Relaxed structures: F-43m AlP(110) on Pnma Ca2GeO4(010)

3 cells of AlP(110) on 1 of Ca2GeO4(010), with [001] along [001]; the film is strained by −2.0% and −4.2% in the plane and +2.3% along its normal. The learned potential PET-MAD placed the film on the substrate, for up to three pairs of terminations. DFT then relaxed up to 6 Å on each side of the interface, with the rest of the substrate held and the rest of the film rigid, and the same atoms of each slab alone.

The interface (30 Al, 24 Ca, 12 Ge, 48 O and 30 P atoms), relaxed in r2SCAN+rVV10:
144
Lattice="5.2371 0 0 0 11.3542 0 0 0 53.76" pbc="T T F"
O 3.812 9.83 7.414
Ca 4.988 0.56 7.46
O 4.711 2.891 7.872
O 4.401 6.026 8.62
O 1.135 10.409 8.714
Ge 5.043 4.382 8.831
Ca 5.108 8.162 8.836
Ge 2.886 10.291 8.822
O 1.52 4.49 8.993
O 3.558 0.561 9.094
Ca 2.704 2.634 9.23
O 3.619 9.378 10.163
O 4.139 3.944 10.347
Ca 2.712 5.812 10.318
Ca 5.197 11.231 10.619
O 1.077 7.643 10.788
O 1.396 1.783 10.873
O 3.982 1.031 12.221
Ge 2.241 1.061 12.244
Ca 5.233 3.231 12.221
O 1.18 5.205 12.158
Ge 0.38 6.785 12.182
O 3.871 6.766 12.193
Ca 2.645 8.812 12.255
O 1.508 10.787 12.254
O 1.487 1.864 13.614
O 1.132 7.541 13.614
Ca 0 0 13.906
Ca 2.619 5.677 13.906
O 4.105 3.813 14.199
O 3.75 9.49 14.199
O 3.729 0.528 15.599
Ca 2.577 2.505 15.599
O 1.386 4.622 15.599
Ge 4.877 4.583 15.599
O 4.126 6.205 15.599
Ca 0.042 8.182 15.599
O 1.232 10.299 15.599
Ge 2.979 10.26 15.599
O 4.105 3.813 16.999
O 3.75 9.49 16.999
Ca 0 0 17.291
Ca 2.619 5.677 17.291
O 1.487 1.864 17.583
O 1.132 7.541 17.583
Ge 2.258 1.094 18.983
O 4.005 1.055 18.983
Ca 5.195 3.172 18.983
O 1.111 5.149 18.983
O 3.851 6.732 18.983
Ge 0.36 6.771 18.983
Ca 2.66 8.849 18.983
O 1.508 10.826 18.983
O 1.487 1.864 20.383
O 1.132 7.541 20.383
Ca 0 0 20.676
Ca 2.619 5.677 20.676
O 4.105 3.813 20.968
O 3.75 9.49 20.968
O 1.395 4.599 22.327
Ge 4.893 4.604 22.32
O 4.197 6.249 22.273
Ca 0.05 8.239 22.314
O 3.781 0.507 22.391
O 1.242 10.336 22.412
Ge 2.988 10.275 22.378
Ca 2.575 2.454 22.468
O 4.042 3.903 23.704
O 3.701 9.477 23.796
Ca 2.651 5.823 23.888
Ca 5.208 11.276 24.244
O 1.147 7.684 24.302
O 1.358 1.711 24.513
O 3.893 1.256 25.365
O 1.095 5.109 25.355
Ca 5.134 3.154 25.543
Ge 0.371 6.704 25.549
O 3.875 6.706 25.61
Ca 2.739 8.822 25.809
Ge 2.304 1.333 25.99
O 1.658 11.098 26.582
O 1.403 7.25 26.935
O 1.869 2.789 26.998
Ca 2.502 5.212 27.175
P 4.537 9.069 28.183
Al 0.766 10.915 28.214
P 4.537 1.335 28.314
P 4.967 4.995 28.405
Al 0.904 2.901 28.577
Al 0.596 7.214 28.553
P 2.223 7.033 30.269
Al 3.49 9.023 30.281
P 2.056 10.841 30.265
Al 3.549 1.282 30.392
P 2.253 3.217 30.431
Al 3.627 5.1 30.363
Al 0.907 3.235 32.35
Al 0.952 7.049 32.297
P 4.773 8.913 32.288
Al 0.908 10.794 32.318
P 4.808 1.332 32.365
P 4.829 5.157 32.356
Al 3.529 1.349 34.312
P 2.183 3.241 34.312
Al 3.529 5.133 34.312
P 2.183 7.026 34.312
Al 3.529 8.918 34.312
P 2.183 10.811 34.312
P 4.802 1.349 36.288
Al 0.911 3.241 36.288
P 4.802 5.134 36.288
Al 0.911 7.026 36.288
P 4.802 8.919 36.288
Al 0.911 10.811 36.288
Al 3.529 1.349 38.264
P 2.183 3.241 38.264
Al 3.529 5.133 38.264
P 2.183 7.026 38.264
Al 3.529 8.918 38.264
P 2.183 10.811 38.264
P 4.802 1.349 40.24
Al 0.911 3.241 40.241
P 4.802 5.134 40.24
Al 0.911 7.026 40.241
P 4.802 8.919 40.24
Al 0.911 10.811 40.241
Al 3.509 1.351 42.185
P 2.156 3.243 42.236
Al 3.509 5.136 42.185
P 2.156 7.028 42.236
Al 3.509 8.92 42.185
P 2.156 10.813 42.236
P 4.799 1.349 44.155
P 4.799 5.133 44.155
P 4.799 8.918 44.155
Al 0.915 3.241 44.275
Al 0.915 7.026 44.275
Al 0.915 10.81 44.275
Al 3.117 1.351 45.741
Al 3.117 5.136 45.741
Al 3.117 8.921 45.741
P 2.006 3.242 46.371
P 2.006 7.027 46.371
P 2.006 10.811 46.371

The strained slab of F-43m AlP(110) alone (30 Al and 30 P atoms), relaxed in r2SCAN+rVV10:
60
Lattice="5.2371 0 0 0 11.3542 0 0 0 32" pbc="T T F"
P 4.631 1.345 6.879
P 4.631 5.13 6.879
P 4.631 8.915 6.879
Al 0.521 3.238 7.502
Al 0.521 7.022 7.502
Al 0.521 10.807 7.502
Al 3.55 1.345 8.98
Al 3.55 5.13 8.98
Al 3.55 8.914 8.98
P 2.19 3.237 9.105
P 2.19 7.022 9.105
P 2.19 10.806 9.105
P 4.776 1.345 11.028
P 4.776 5.13 11.028
P 4.776 8.914 11.028
Al 0.901 3.237 11.081
Al 0.901 7.022 11.081
Al 0.901 10.807 11.081
Al 3.535 1.344 13.036
P 2.189 3.237 13.036
Al 3.535 5.129 13.036
P 2.189 7.021 13.036
Al 3.535 8.913 13.036
P 2.189 10.806 13.036
P 4.808 1.344 15.012
Al 0.916 3.236 15.013
P 4.808 5.129 15.012
Al 0.916 7.021 15.013
P 4.808 8.914 15.012
Al 0.916 10.806 15.013
Al 3.535 1.344 16.989
P 2.189 3.237 16.988
Al 3.535 5.129 16.989
P 2.189 7.021 16.988
Al 3.535 8.913 16.989
P 2.189 10.806 16.988
P 4.808 1.344 18.965
Al 0.916 3.236 18.965
P 4.808 5.129 18.965
Al 0.916 7.021 18.965
P 4.808 8.914 18.965
Al 0.916 10.806 18.965
Al 3.515 1.346 20.91
Al 3.515 5.131 20.91
Al 3.515 8.916 20.91
P 2.162 3.238 20.961
P 2.162 7.023 20.961
P 2.162 10.808 20.961
P 4.805 1.344 22.88
P 4.805 5.129 22.88
P 4.805 8.913 22.88
Al 0.921 3.236 22.999
Al 0.921 7.021 22.999
Al 0.921 10.806 22.999
Al 3.123 1.347 24.465
Al 3.123 5.131 24.465
Al 3.123 8.916 24.465
P 2.011 3.237 25.095
P 2.011 7.022 25.095
P 2.011 10.807 25.095
